Relaxed point defects in Ga6Te5Se (P-62m)

Each is one defect in a periodic cell, named by the atoms that it adds and removes. Nearby atoms may have rearranged, and its site needn't be the most stable one. Unless it was free, the lattice is the bulk crystal's, which may come from another functional.

One Ga vacancy (Ga35Se6Te30, charge -1), loosely relaxed in r2SCAN+rVV10:
71
Lattice="10.4521 6.0345 0 0 12.0691 0 0 0 16.7424" pbc="T T T"
Ga 2.387 4.123 1.245
Ga 5.685 6.045 1.236
Ga 9.349 7.948 1.198
Ga 5.856 10.175 1.192
Ga 2.2 12.076 1.232
Ga 9.168 12.065 1.214
Ga 5.852 13.979 1.239
Ga 2.375 7.962 1.263
Ga 9.357 16.203 1.257
Te 0.003 4.006 2.449
Se 3.483 6.043 2.394
Se 10.449 6.062 2.384
Te 6.963 8.073 2.423
Se 6.96 12.067 2.366
Te 3.469 2.006 2.489
Te 6.966 4.03 2.459
Te 3.503 10.083 2.467
Te 10.426 14.066 2.473
Te 1.095 9.951 5.718
Te 1.13 5.861 5.828
Te 8.095 6.05 5.84
Te 7.991 13.937 5.823
Te 4.596 3.945 5.909
Te 4.681 8.009 5.856
Te 8.114 10.032 5.897
Te 1.28 1.655 6.548
Te 4.282 11.997 6.555
Ga 2.262 7.996 6.948
Ga 9.266 16 6.935
Ga 5.786 5.977 7.146
Ga 9.288 12.045 7.154
Ga 2.308 3.979 7.271
Ga 9.208 8.034 7.253
Ga 5.84 9.975 7.254
Ga 5.773 14.054 7.271
Ga 2.487 12.351 8.812
Ga 2.363 8.042 9.37
Ga 9.267 16.127 9.359
Ga 5.823 6.057 9.588
Ga 9.301 12.089 9.598
Ga 2.352 4.139 9.685
Ga 9.266 8.111 9.676
Ga 5.869 10.066 9.675
Ga 5.887 14.181 9.687
Te 1.312 10.32 10.231
Te 1.252 1.982 10.727
Te 4.584 12.141 10.728
Te 8.165 6.001 10.836
Te 4.602 8.053 10.836
Te 1.167 6.178 10.881
Te 8.25 14.16 10.877
Te 4.673 4.094 10.967
Te 8.16 10.122 11
Te 3.481 2.021 14.308
Te 0.037 4.023 14.292
Te 6.963 8.044 14.295
Te 0.01 8.072 14.333
Te 3.475 10.054 14.284
Te 6.992 16.093 14.336
Se 3.486 6.05 14.407
Se 0.013 12.061 14.375
Se 6.967 12.09 14.366
Ga 5.692 6.035 15.544
Ga 9.36 7.942 15.505
Ga 5.86 10.168 15.502
Ga 2.211 12.068 15.535
Ga 9.176 12.061 15.517
Ga 5.864 13.984 15.544
Ga 2.396 4.13 15.554
Ga 2.388 7.956 15.568
Ga 9.363 16.206 15.569

One Ga vacancy (Ga35Se6Te30, charge -3), relaxed in r2SCAN+rVV10:
71
Lattice="10.4521 6.0345 0 0 12.0691 0 0 0 16.7424" pbc="T T T"
Ga 2.474 4.117 1.204
Ga 5.682 6.056 1.216
Ga 9.379 7.848 1.212
Ga 2.424 7.999 1.214
Ga 5.795 10.165 1.211
Ga 9.158 12.054 1.199
Ga 5.817 14.015 1.206
Ga 9.366 16.265 1.207
Te 3.413 10.164 2.294
Se 0.019 12.048 2.326
Se 6.954 12.088 2.335
Te 3.478 2.016 2.378
Te 0.036 4.005 2.362
Te 6.981 4.042 2.406
Se 3.495 6.075 2.376
Te 6.963 8.072 2.405
Te 10.437 14.082 2.388
Te 1.171 1.98 5.834
Te 4.645 4.004 5.823
Te 8.14 6.015 5.834
Te 4.648 8.023 5.839
Te 1.164 10.036 5.838
Te 4.655 12.05 5.837
Te 1.174 6.007 5.86
Te 8.13 10.037 5.855
Te 8.126 14.054 5.867
Ga 2.337 3.986 7.135
Ga 5.815 6.01 7.135
Ga 2.332 8.035 7.137
Ga 9.304 8.021 7.132
Ga 5.799 10.037 7.137
Ga 2.333 12.045 7.131
Ga 9.3 12.046 7.139
Ga 5.791 14.073 7.14
Ga 9.295 16.08 7.134
Ga 2.325 3.995 9.567
Ga 5.797 6.033 9.565
Ga 2.318 8.045 9.568
Ga 9.284 8.03 9.562
Ga 5.786 10.043 9.569
Ga 2.319 12.058 9.567
Ga 9.288 12.061 9.565
Ga 5.775 14.077 9.573
Ga 9.283 16.087 9.564
Te 1.161 6.016 10.846
Te 8.12 10.049 10.845
Te 8.111 14.066 10.841
Te 1.147 1.991 10.861
Te 4.635 4.023 10.875
Te 8.123 6.022 10.863
Te 4.628 8.038 10.875
Te 1.15 10.05 10.863
Te 4.637 12.051 10.87
Te 3.488 2.022 14.317
Te 0.039 3.999 14.338
Te 6.984 4.036 14.3
Se 3.499 6.077 14.34
Te 6.964 8.072 14.327
Te 10.445 14.085 14.328
Te 3.416 10.16 14.418
Se 0.02 12.048 14.385
Se 6.96 12.082 14.372
Ga 2.475 4.121 15.505
Ga 5.686 6.048 15.507
Ga 9.382 7.852 15.51
Ga 2.427 7.996 15.517
Ga 5.799 10.169 15.519
Ga 9.164 12.052 15.508
Ga 5.824 14.009 15.505
Ga 9.365 16.262 15.511
Ga 2.164 12.201 16.65

One Ga vacancy (Ga35Se6Te30, charge -2, atomic moments summing to 0.6 μB), loosely relaxed in r2SCAN+rVV10:
71
Lattice="10.4521 6.0345 0 0 12.0691 0 0 0 16.7424" pbc="T T T"
Ga 2.385 4.128 1.238
Ga 5.687 6.049 1.234
Ga 2.375 7.973 1.237
Ga 9.348 7.954 1.235
Ga 5.854 10.181 1.231
Ga 2.209 12.08 1.239
Ga 9.179 12.079 1.236
Ga 5.85 13.988 1.235
Ga 9.359 16.21 1.236
Se 0.003 0.018 2.393
Se 3.48 6.055 2.378
Se 6.965 12.087 2.384
Te 3.474 2.021 2.492
Te 0.012 4.022 2.473
Te 6.973 4.034 2.451
Te 6.956 8.069 2.458
Te 3.489 10.077 2.487
Te 10.446 14.102 2.478
Te 4.646 4.031 5.888
Te 1.155 6.002 5.858
Te 8.148 6.033 5.906
Te 4.643 8.047 5.916
Te 8.133 10.065 5.862
Te 8.105 14.037 5.856
Te 1.188 10.121 6.097
Te 1.277 1.843 6.202
Te 4.455 12.088 6.201
Ga 2.316 4.02 7.178
Ga 5.82 6.038 7.168
Ga 2.287 8.022 7.16
Ga 9.307 8.079 7.17
Ga 5.828 10.082 7.172
Ga 9.296 12.063 7.159
Ga 5.807 14.08 7.18
Ga 9.276 16.037 7.158
Ga 2.311 12.036 8.464
Ga 2.32 4.031 9.602
Ga 5.818 6.049 9.603
Ga 2.289 8.019 9.589
Ga 9.291 8.077 9.599
Ga 5.832 10.072 9.599
Ga 9.292 12.073 9.608
Ga 5.811 14.092 9.607
Ga 9.267 16.043 9.588
Te 1.253 1.873 10.603
Te 1.195 10.137 10.64
Te 4.494 12.081 10.613
Te 4.651 4.047 10.893
Te 1.15 6.016 10.914
Te 8.144 6.025 10.868
Te 4.63 8.05 10.861
Te 8.137 10.073 10.911
Te 8.114 14.053 10.922
Te 3.482 2.016 14.292
Te 0.025 4.014 14.297
Te 0.006 8.066 14.3
Te 6.969 8.055 14.313
Te 3.495 10.067 14.287
Te 6.989 16.096 14.319
Se 0.013 0.009 14.382
Se 3.49 6.045 14.398
Se 6.976 12.079 14.387
Ga 2.392 4.123 15.544
Ga 5.697 6.038 15.54
Ga 9.359 7.947 15.538
Ga 2.386 7.963 15.538
Ga 5.864 10.17 15.537
Ga 2.216 12.071 15.537
Ga 9.191 12.069 15.533
Ga 5.863 13.983 15.536
Ga 9.369 16.204 15.544

One Te vacancy (Ga36Se6Te29, charge +2), relaxed in r2SCAN+rVV10:
71
Lattice="10.4521 6.0345 0 0 12.0691 0 0 0 16.7424" pbc="T T T"
Ga 9.004 12.325 1.038
Ga 2.701 4.137 1.071
Ga 9.22 7.749 1.081
Ga 5.736 6.07 1.218
Ga 2.374 7.971 1.163
Ga 5.847 10.188 1.167
Ga 2.203 12.078 1.173
Ga 5.843 14.021 1.212
Ga 9.34 16.171 1.207
Se 3.483 6.057 2.345
Se 10.441 6.062 2.339
Se 6.969 12.086 2.346
Te 6.976 4.039 2.446
Te 3.48 10.076 2.427
Te 10.448 14.02 2.441
Te 3.427 2.04 2.466
Te 7.008 8.124 2.458
Te 1.149 1.996 5.933
Te 4.634 4.01 5.929
Te 1.163 6 5.941
Te 8.138 6.019 5.934
Te 4.645 8.029 5.921
Te 1.155 10.044 5.926
Te 8.142 10.049 5.936
Te 4.647 12.061 5.92
Te 8.124 14.056 5.938
Ga 2.323 3.996 7.222
Ga 5.809 6.021 7.198
Ga 2.322 8.03 7.195
Ga 9.287 8.034 7.219
Ga 5.806 10.047 7.193
Ga 2.326 12.054 7.2
Ga 9.295 12.057 7.223
Ga 5.801 14.073 7.206
Ga 9.287 16.072 7.208
Ga 2.323 3.999 9.65
Ga 5.805 6.025 9.625
Ga 2.322 8.036 9.626
Ga 9.277 8.032 9.648
Ga 5.792 10.04 9.624
Ga 2.323 12.045 9.634
Ga 9.288 12.065 9.649
Ga 5.792 14.077 9.633
Ga 9.278 16.077 9.635
Te 1.154 1.979 10.908
Te 4.646 4.02 10.92
Te 1.168 6.022 10.91
Te 8.119 6.012 10.917
Te 4.639 8.024 10.908
Te 1.148 10.036 10.908
Te 8.109 10.049 10.907
Te 4.646 12.052 10.91
Te 8.11 14.069 10.912
Te 0.025 4.039 14.167
Te 3.494 10.063 14.242
Te 10.451 14.11 14.242
Te 3.492 2.031 14.263
Te 6.982 4.036 14.304
Te 6.972 8.072 14.273
Se 6.944 12.1 14.325
Se 3.518 6.062 14.353
Se 0.014 12.072 14.354
Ga 2.362 4.152 15.389
Ga 9.389 7.994 15.386
Ga 9.18 12.056 15.351
Ga 5.719 6.057 15.516
Ga 2.382 7.965 15.47
Ga 5.854 10.181 15.479
Ga 2.23 12.071 15.48
Ga 5.861 13.999 15.509
Ga 9.361 16.196 15.508

One Te vacancy (Ga36Se6Te29, charge -2), loosely relaxed in r2SCAN+rVV10:
71
Lattice="10.4521 6.0345 0 0 12.0691 0 0 0 16.7424" pbc="T T T"
Ga 5.69 6.046 1.246
Ga 9.343 7.963 1.238
Ga 5.863 10.178 1.216
Ga 2.207 12.085 1.222
Ga 5.857 13.993 1.248
Ga 9.348 16.208 1.238
Ga 2.396 4.133 1.271
Ga 2.366 7.956 1.259
Ga 9.172 12.098 1.259
Se 0.002 0.021 2.375
Se 3.493 6.057 2.41
Se 6.955 12.081 2.393
Te 0.006 4.044 2.467
Te 6.974 4.037 2.475
Te 6.955 8.075 2.461
Te 3.497 10.085 2.455
Te 3.481 14.071 2.502
Te 10.438 14.115 2.504
Te 8.151 6.043 5.835
Te 1.272 6.164 5.838
Te 1.113 2.067 5.897
Te 4.675 3.846 5.933
Te 8.218 10.06 5.903
Te 1.327 10.248 5.949
Te 7.99 14 5.929
Te 4.739 8.268 5.961
Ga 9.301 16.053 7.049
Ga 2.334 4.089 7.081
Ga 5.792 6.017 7.051
Ga 5.886 10.569 7.112
Ga 9.388 12.116 7.082
Ga 2.708 12.399 7.144
Ga 5.183 13.035 7.068
Ga 9.28 8.037 7.192
Ga 2.405 8.177 7.16
Ga 5.673 13.823 9.376
Ga 2.283 4.024 9.519
Ga 5.799 5.989 9.484
Ga 9.345 12.038 9.521
Ga 9.256 16.058 9.482
Ga 9.275 8.028 9.614
Ga 2.336 8.076 9.588
Ga 5.809 10.075 9.554
Ga 2.332 12.073 9.58
Te 4.666 3.906 10.677
Te 8.035 14.031 10.682
Te 8.104 5.981 10.829
Te 4.675 7.982 10.829
Te 1.084 10.048 10.844
Te 1.14 2.035 10.883
Te 1.19 6.046 10.855
Te 8.163 10.065 10.875
Te 4.593 11.966 11.04
Te 3.486 2.036 14.319
Te 0.023 4.041 14.34
Te 6.973 8.049 14.31
Te 3.488 10.039 14.308
Te 10.447 14.087 14.312
Te 6.978 16.093 14.314
Se 0.004 0.011 14.39
Se 3.489 6.038 14.413
Se 6.983 12.085 14.396
Ga 9.357 7.956 15.545
Ga 5.873 10.167 15.526
Ga 2.217 12.071 15.527
Ga 9.356 16.199 15.547
Ga 2.397 4.13 15.58
Ga 5.696 6.036 15.553
Ga 2.377 7.946 15.564
Ga 9.178 12.084 15.566
Ga 5.869 13.984 15.551

One Te vacancy (Ga36Se6Te29, charge -4), loosely relaxed in r2SCAN+rVV10:
71
Lattice="10.4521 6.0345 0 0 12.0691 0 0 0 16.7424" pbc="T T T"
Ga 9.928 8.285 1.173
Ga 5.96 10.23 1.24
Ga 5.774 6.209 1.321
Ga 2.24 12.13 1.272
Ga 5.793 14.005 1.267
Ga 9.432 16.175 1.252
Ga 2.463 7.926 1.354
Ga 9.436 11.481 1.611
Ga 1.34 4.05 1.769
Te 7.28 8.209 2.35
Se 6.974 12.157 2.345
Te 3.399 2.147 2.388
Te 7.01 4.066 2.409
Te 0.023 8.003 2.43
Te 3.565 10.111 2.429
Se 0.035 12.072 2.37
Se 3.65 6.147 2.482
Te 1.164 5.985 5.739
Te 1.145 2.003 5.79
Te 4.651 3.998 5.793
Te 8.148 6.019 5.813
Te 4.674 8.03 5.762
Te 1.163 10.043 5.763
Te 8.149 10.049 5.806
Te 4.667 12.059 5.792
Te 8.143 14.041 5.821
Ga 2.33 8.011 7.033
Ga 2.322 4.01 7.081
Ga 5.807 6.021 7.076
Ga 9.294 8.039 7.11
Ga 5.807 10.035 7.082
Ga 2.334 12.049 7.059
Ga 9.333 12.038 7.115
Ga 5.816 14.067 7.097
Ga 9.308 16.063 7.085
Ga 2.301 4.018 9.523
Ga 5.793 6.034 9.513
Ga 2.318 8.03 9.477
Ga 9.278 8.048 9.542
Ga 5.792 10.043 9.512
Ga 2.316 12.06 9.49
Ga 5.8 14.078 9.529
Ga 9.297 16.073 9.521
Ga 9.304 12.059 9.555
Te 1.161 1.982 10.812
Te 4.63 4.02 10.817
Te 1.179 6.034 10.846
Te 8.122 6.015 10.807
Te 4.625 8.036 10.812
Te 1.17 10.047 10.803
Te 8.093 10.051 10.83
Te 4.633 12.059 10.809
Te 8.12 14.073 10.83
Te 10.383 10.049 14.142
Te 6.86 8.066 14.252
Se 0.023 12.028 14.33
Te 3.398 2.105 14.436
Te 6.966 4.063 14.384
Te 0.013 8.027 14.389
Te 3.472 10.065 14.357
Se 6.949 12.129 14.419
Se 3.409 5.966 14.604
Ga 9.31 7.959 15.504
Ga 5.868 10.212 15.537
Ga 5.65 6.089 15.622
Ga 2.181 12.097 15.565
Ga 5.815 14 15.58
Ga 9.392 16.193 15.556
Ga 2.386 7.946 15.651
Ga 9.203 11.964 15.772
Ga 2.046 4.091 15.963

One Te vacancy (Ga36Se6Te29, charge -1, atomic moments summing to 0.6 μB), relaxed in r2SCAN+rVV10:
71
Lattice="10.4521 6.0345 0 0 12.0691 0 0 0 16.7424" pbc="T T T"
Ga 5.685 6.049 1.243
Ga 9.342 7.959 1.238
Ga 5.863 10.18 1.221
Ga 2.202 12.084 1.228
Ga 5.859 13.99 1.242
Ga 9.347 16.214 1.236
Ga 2.39 4.135 1.274
Ga 2.372 7.959 1.272
Ga 9.169 12.089 1.261
Se -0.001 0.021 2.383
Se 3.492 6.054 2.416
Se 6.955 12.082 2.395
Te 0.001 4.036 2.473
Te 6.97 4.037 2.463
Te 6.952 8.073 2.457
Te 3.498 10.089 2.464
Te 3.483 14.072 2.492
Te 10.431 14.115 2.494
Te 8.14 6.021 5.796
Te 1.227 6.112 5.789
Te 1.169 2.016 5.895
Te 4.672 3.82 5.93
Te 8.152 10.061 5.896
Te 1.31 10.198 5.939
Te 7.944 13.965 5.923
Te 4.71 8.231 5.953
Ga 2.32 4.078 7.077
Ga 5.813 5.993 7.065
Ga 9.284 8.016 7.141
Ga 2.365 8.104 7.131
Ga 9.368 12.081 7.083
Ga 5.322 13.236 7.099
Ga 9.261 16.054 7.061
Ga 5.812 10.49 7.152
Ga 2.724 12.287 7.15
Ga 2.293 4.046 9.509
Ga 5.824 6.01 9.495
Ga 9.353 12.059 9.518
Ga 5.709 13.905 9.46
Ga 9.266 16.082 9.491
Ga 2.321 8.044 9.552
Ga 9.281 8.025 9.563
Ga 5.783 10.133 9.609
Ga 2.416 12.085 9.602
Te 4.656 3.966 10.717
Te 8.078 14.052 10.723
Te 1.153 2.028 10.826
Te 8.124 6.004 10.832
Te 4.663 8.012 10.793
Te 1.129 10.064 10.79
Te 8.161 10.064 10.828
Te 1.187 6.041 10.865
Te 4.633 12.022 11.086
Te 3.476 2.041 14.332
Te 0.017 4.037 14.335
Te 6.975 4.026 14.314
Te 6.968 8.053 14.312
Te 3.483 10.043 14.326
Te 10.446 14.091 14.326
Se 0.002 0.011 14.385
Se 3.484 6.045 14.414
Se 6.985 12.084 14.398
Ga 9.354 7.952 15.543
Ga 5.872 10.169 15.533
Ga 2.207 12.075 15.535
Ga 5.868 13.985 15.548
Ga 9.351 16.206 15.547
Ga 2.388 4.139 15.581
Ga 5.693 6.038 15.551
Ga 2.375 7.945 15.575
Ga 9.179 12.08 15.567

One Te vacancy (Ga36Se6Te29, charge -3, atomic moments summing to 0.6 μB), loosely relaxed in r2SCAN+rVV10:
71
Lattice="10.4521 6.0345 0 0 12.0691 0 0 0 16.7424" pbc="T T T"
Ga 9.767 8.062 1.128
Ga 6.037 10.214 1.246
Ga 9.4 16.15 1.236
Ga 2.249 12.149 1.28
Ga 5.741 6.149 1.36
Ga 2.53 7.979 1.374
Ga 9.591 11.702 1.401
Ga 5.785 13.943 1.35
Ga 1.016 3.854 1.459
Te 3.287 2.248 2.337
Se 7.173 12.092 2.316
Te 0.073 8.036 2.444
Te 7.281 8.156 2.372
Te 3.637 10.175 2.445
Se 0.025 12.03 2.366
Te 7.009 16.098 2.44
Se 3.631 6.177 2.523
Te 1.15 2.024 5.79
Te 4.651 4.013 5.805
Te 1.167 6.006 5.781
Te 8.158 6.028 5.834
Te 4.678 8.046 5.78
Te 1.177 10.063 5.794
Te 8.159 10.063 5.831
Te 4.675 12.096 5.796
Te 8.151 14.058 5.835
Ga 2.342 8.032 7.05
Ga 2.329 4.016 7.094
Ga 5.814 6.032 7.086
Ga 9.306 8.049 7.125
Ga 5.807 10.065 7.082
Ga 2.343 12.085 7.068
Ga 9.325 12.06 7.132
Ga 5.825 14.094 7.115
Ga 9.314 16.076 7.106
Ga 2.32 4.019 9.532
Ga 5.809 6.044 9.522
Ga 2.325 8.041 9.486
Ga 5.797 10.061 9.509
Ga 2.332 12.078 9.502
Ga 5.813 14.093 9.547
Ga 9.296 16.083 9.538
Ga 9.286 8.052 9.552
Ga 9.302 12.074 9.565
Te 1.168 1.996 10.823
Te 4.643 4.038 10.828
Te 1.185 6.04 10.832
Te 8.13 6.026 10.826
Te 4.631 8.049 10.804
Te 1.179 10.057 10.797
Te 8.098 10.062 10.827
Te 4.648 12.07 10.822
Te 8.128 14.082 10.853
Te 10.317 10.025 14.134
Te 6.83 8.016 14.262
Se 0.02 11.993 14.303
Te 6.939 4.035 14.399
Te 0.043 8.039 14.359
Te 3.5 10.069 14.369
Se 6.948 12.123 14.435
Te 3.389 2.098 14.475
Se 3.371 5.944 14.651
Ga 9.282 7.888 15.448
Ga 9.367 16.179 15.54
Ga 5.896 10.179 15.555
Ga 2.161 12.075 15.578
Ga 5.811 13.981 15.648
Ga 5.636 6.047 15.66
Ga 2.394 7.971 15.676
Ga 9.199 12.015 15.658
Ga 2.021 4.085 15.875

One Se vacancy (Ga36Se5Te30, charge -2), loosely relaxed in r2SCAN+rVV10:
71
Lattice="10.4521 6.0345 0 0 12.0691 0 0 0 16.7424" pbc="T T T"
Ga 2.307 4.008 1.215
Ga 5.881 10.188 1.165
Ga 1.918 11.735 1.232
Ga 5.618 5.988 1.278
Ga 9.224 7.518 1.275
Ga 2.365 7.878 1.285
Ga 9.2 12.086 1.285
Ga 5.85 14.011 1.285
Ga 9.909 17.115 1.329
Te 7.058 4.074 2.393
Se 3.404 5.921 2.396
Te 6.854 8.073 2.404
Te 10.373 9.879 2.365
Te 3.562 9.986 2.412
Se 6.964 12.073 2.384
Te 3.345 13.922 2.371
Te 10.43 14.208 2.391
Te 4.639 3.998 5.826
Te 1.159 6.01 5.825
Te 8.147 6.031 5.843
Te 1.16 10.069 5.831
Te 8.124 14.059 5.85
Te 1.156 1.99 5.872
Te 4.644 8.019 5.867
Te 8.128 10.037 5.856
Te 4.646 12.053 5.862
Ga 2.328 4.018 7.136
Ga 5.814 6.001 7.124
Ga 2.304 8.036 7.112
Ga 5.808 10.041 7.14
Ga 9.297 12.054 7.129
Ga 5.803 14.074 7.139
Ga 9.292 16.079 7.124
Ga 9.291 8.037 7.159
Ga 2.328 12.058 7.156
Ga 2.3 8.045 9.541
Ga 2.322 4.023 9.567
Ga 5.809 6.019 9.551
Ga 9.274 8.044 9.589
Ga 5.796 10.042 9.566
Ga 2.316 12.065 9.586
Ga 9.289 12.067 9.559
Ga 5.795 14.084 9.57
Ga 9.285 16.085 9.556
Te 4.623 8.022 10.827
Te 8.123 14.074 10.849
Te 1.153 2.015 10.858
Te 4.643 4.027 10.866
Te 1.155 6.037 10.852
Te 8.121 6.015 10.857
Te 1.148 10.045 10.854
Te 8.114 10.066 10.861
Te 4.649 12.057 10.858
Se 0.056 0.099 14.242
Te 6.936 8.052 14.286
Te 3.516 10.029 14.274
Te 10.442 10.119 14.309
Te 3.553 14.107 14.306
Se 3.474 6.03 14.383
Se 7.004 12.118 14.372
Te 10.447 14.196 14.439
Te 7.061 16.141 14.432
Ga 2.374 4.113 15.521
Ga 5.887 10.191 15.481
Ga 2.217 12.078 15.53
Ga 5.662 6.06 15.575
Ga 2.415 7.944 15.58
Ga 9.358 7.95 15.561
Ga 9.191 12.122 15.583
Ga 5.91 14.011 15.582
Ga 9.465 16.415 15.717

One Se vacancy (Ga36Se5Te30, charge -1, atomic moments summing to 0.6 μB), relaxed in r2SCAN+rVV10:
71
Lattice="10.4521 6.0345 0 0 12.0691 0 0 0 16.7424" pbc="T T T"
Ga 2.343 4.074 1.241
Ga 9.304 7.603 1.228
Ga 5.876 10.196 1.211
Ga 1.916 11.855 1.23
Ga 5.645 6.017 1.278
Ga 2.377 7.902 1.284
Ga 9.186 12.116 1.275
Ga 5.888 14.02 1.278
Ga 9.788 16.939 1.285
Te 7.11 4.106 2.402
Se 3.442 5.972 2.429
Te 6.92 8.068 2.414
Te 10.401 9.92 2.372
Te 3.513 10.036 2.421
Se 6.971 12.092 2.408
Te 3.368 13.972 2.388
Te 10.436 14.239 2.402
Te 4.644 3.998 5.831
Te 1.156 6.015 5.83
Te 1.15 10.064 5.839
Te 1.153 1.983 5.866
Te 8.146 6.025 5.852
Te 4.642 8.023 5.859
Te 8.124 10.04 5.859
Te 4.651 12.053 5.86
Te 8.126 14.057 5.853
Ga 2.324 4.012 7.123
Ga 5.81 6.01 7.122
Ga 2.308 8.037 7.115
Ga 5.805 10.04 7.142
Ga 2.329 12.053 7.147
Ga 9.295 12.053 7.134
Ga 5.806 14.071 7.138
Ga 9.287 16.074 7.133
Ga 9.288 8.039 7.154
Ga 5.804 6.022 9.55
Ga 2.308 8.04 9.545
Ga 2.323 4.019 9.551
Ga 9.281 8.041 9.581
Ga 5.799 10.042 9.568
Ga 2.318 12.062 9.574
Ga 9.288 12.062 9.561
Ga 5.799 14.076 9.566
Ga 9.285 16.081 9.561
Te 1.16 2.013 10.847
Te 1.159 6.025 10.844
Te 8.118 6.018 10.849
Te 4.628 8.024 10.834
Te 1.155 10.043 10.847
Te 8.122 14.069 10.85
Te 4.641 4.02 10.851
Te 8.119 10.056 10.859
Te 4.644 12.056 10.854
Se 0.032 0.052 14.207
Te 0 4.054 14.337
Te 6.941 8.05 14.323
Te 3.504 10.038 14.318
Te 3.511 14.09 14.349
Se 3.48 6.033 14.386
Se 6.987 12.1 14.38
Te 10.444 14.146 14.409
Te 7.024 16.115 14.398
Ga 9.375 7.901 15.5
Ga 5.881 10.188 15.524
Ga 2.158 12.061 15.51
Ga 2.386 4.132 15.553
Ga 5.663 6.04 15.578
Ga 2.403 7.932 15.582
Ga 9.171 12.096 15.578
Ga 5.894 13.99 15.58
Ga 9.427 16.341 15.642

One interstitial Ga atom (Ga37Se6Te30, charge +1), relaxed in r2SCAN+rVV10:
73
Lattice="10.4521 6.0345 0 0 12.0691 0 0 0 16.7424" pbc="T T T"
Ga 2.226 12.075 0.96
Ga 2.357 4.18 1.108
Ga 5.69 6.033 1.143
Ga 2.358 7.892 1.104
Ga 9.338 7.985 1.114
Ga 5.938 10.165 1.111
Ga 5.937 13.967 1.12
Ga 9.339 16.158 1.113
Ga 9.182 12.074 1.164
Te 3.493 2.03 2.25
Te 3.504 10.048 2.231
Se 0.028 12.073 2.187
Se 3.487 6.04 2.301
Se 6.98 12.068 2.321
Te 0.016 4.021 2.386
Te 6.97 8.049 2.376
Te 0.006 8.06 2.386
Te 6.983 16.091 2.376
Ga 2.204 12.073 4.146
Te 4.632 4.016 5.913
Te 1.167 6.034 5.94
Te 8.137 6.036 5.913
Te 4.641 8.035 5.92
Te 8.117 10.065 5.935
Te 8.12 14.072 5.941
Te 4.636 12.065 6.028
Te 1.143 2.03 6.104
Te 1.144 10.032 6.072
Ga 5.81 6.023 7.195
Ga 5.812 10.009 7.248
Ga 9.295 12.069 7.231
Ga 5.814 14.126 7.245
Ga 2.36 4.087 7.275
Ga 2.365 7.989 7.268
Ga 9.206 8.05 7.267
Ga 9.211 16.098 7.258
Ga 2.325 12.062 7.393
Ga 5.806 6.028 9.629
Ga 2.327 4.038 9.696
Ga 2.323 8.04 9.69
Ga 9.253 8.054 9.687
Ga 5.801 10.04 9.674
Ga 9.291 12.065 9.656
Ga 5.794 14.084 9.67
Ga 9.272 16.09 9.679
Ga 2.324 12.066 9.795
Te 4.652 4.032 10.943
Te 8.111 6.029 10.941
Te 4.649 8.022 10.938
Te 8.117 14.066 10.928
Te 1.127 2.034 10.953
Te 1.15 6.036 10.955
Te 1.135 10.034 10.97
Te 8.115 10.075 10.954
Te 4.679 12.057 10.97
Te 3.509 2.038 14.201
Te 0.012 4.034 14.229
Se 10.428 6.043 14.245
Te 6.967 8.043 14.229
Te 3.528 10.026 14.202
Te 10.442 14.082 14.228
Te 6.983 16.095 14.239
Se 3.503 6.035 14.274
Se 7 12.075 14.28
Ga 2.206 12.065 15.294
Ga 2.392 4.137 15.423
Ga 2.383 7.927 15.414
Ga 9.356 7.951 15.424
Ga 5.902 10.173 15.426
Ga 5.891 13.968 15.431
Ga 9.362 16.2 15.429
Ga 5.689 6.034 15.451
Ga 9.181 12.071 15.465

One interstitial Ga atom (Ga37Se6Te30, charge +3), relaxed in r2SCAN+rVV10:
73
Lattice="10.4521 6.0345 0 0 12.0691 0 0 0 16.7424" pbc="T T T"
Ga 2.268 4.342 1.088
Ga 2.099 11.883 1.084
Ga 6.108 13.981 1.089
Ga 5.682 6.036 1.168
Ga 9.357 7.941 1.161
Ga 2.398 7.952 1.208
Ga 5.88 10.169 1.158
Ga 9.196 12.067 1.21
Ga 9.349 16.209 1.201
Te 3.491 2.023 1.902
Se 6.98 12.069 2.349
Se 0.004 0.015 2.358
Te 0.019 4.004 2.439
Te 6.972 4.033 2.43
Se 3.495 6.044 2.374
Te 6.967 8.05 2.389
Te 0.005 8.063 2.424
Te 3.513 10.073 2.422
Ga 3.454 2.031 4.518
Te 8.127 10.081 5.823
Te 1.172 6.019 5.903
Te 8.139 6.004 5.862
Te 4.611 8.036 5.86
Te 1.158 10.059 5.896
Te 8.125 14.067 5.91
Te 1.21 2.003 6.112
Te 4.611 3.961 6.086
Te 4.611 12.13 6.064
Ga 5.859 6.132 7.16
Ga 2.299 8.044 7.208
Ga 9.143 8.055 7.156
Ga 5.863 9.948 7.164
Ga 9.299 12.062 7.198
Ga 9.296 16.072 7.207
Ga 2.267 4.118 7.366
Ga 2.277 11.958 7.36
Ga 5.92 14.076 7.356
Ga 5.758 5.987 9.609
Ga 9.303 8.046 9.609
Ga 2.272 8.054 9.642
Ga 5.772 10.087 9.611
Ga 9.297 12.079 9.631
Ga 9.301 16.052 9.637
Ga 2.283 4.042 9.777
Ga 2.316 12.04 9.774
Ga 5.827 14.071 9.771
Te 8.103 6.024 10.814
Te 4.636 8.036 10.826
Te 8.106 10.048 10.843
Te 1.111 1.995 10.954
Te 4.636 4.033 10.963
Te 1.132 6.063 10.977
Te 1.131 10.035 10.979
Te 4.662 12.037 10.98
Te 8.159 14.062 10.97
Te 7.001 4.042 14.239
Te 3.518 10.035 14.236
Te 10.439 10.066 14.229
Te 3.487 2.028 14.314
Se 10.432 6.031 14.293
Se 3.503 6.075 14.294
Te 6.973 8.047 14.264
Te 0.011 8.057 14.323
Se 7.016 12.054 14.309
Ga 2.359 4.193 15.403
Ga 2.183 12.026 15.394
Ga 5.93 13.972 15.401
Ga 5.69 6.032 15.47
Ga 2.408 7.949 15.504
Ga 9.366 7.943 15.465
Ga 5.887 10.167 15.467
Ga 9.196 12.063 15.509
Ga 9.356 16.208 15.503
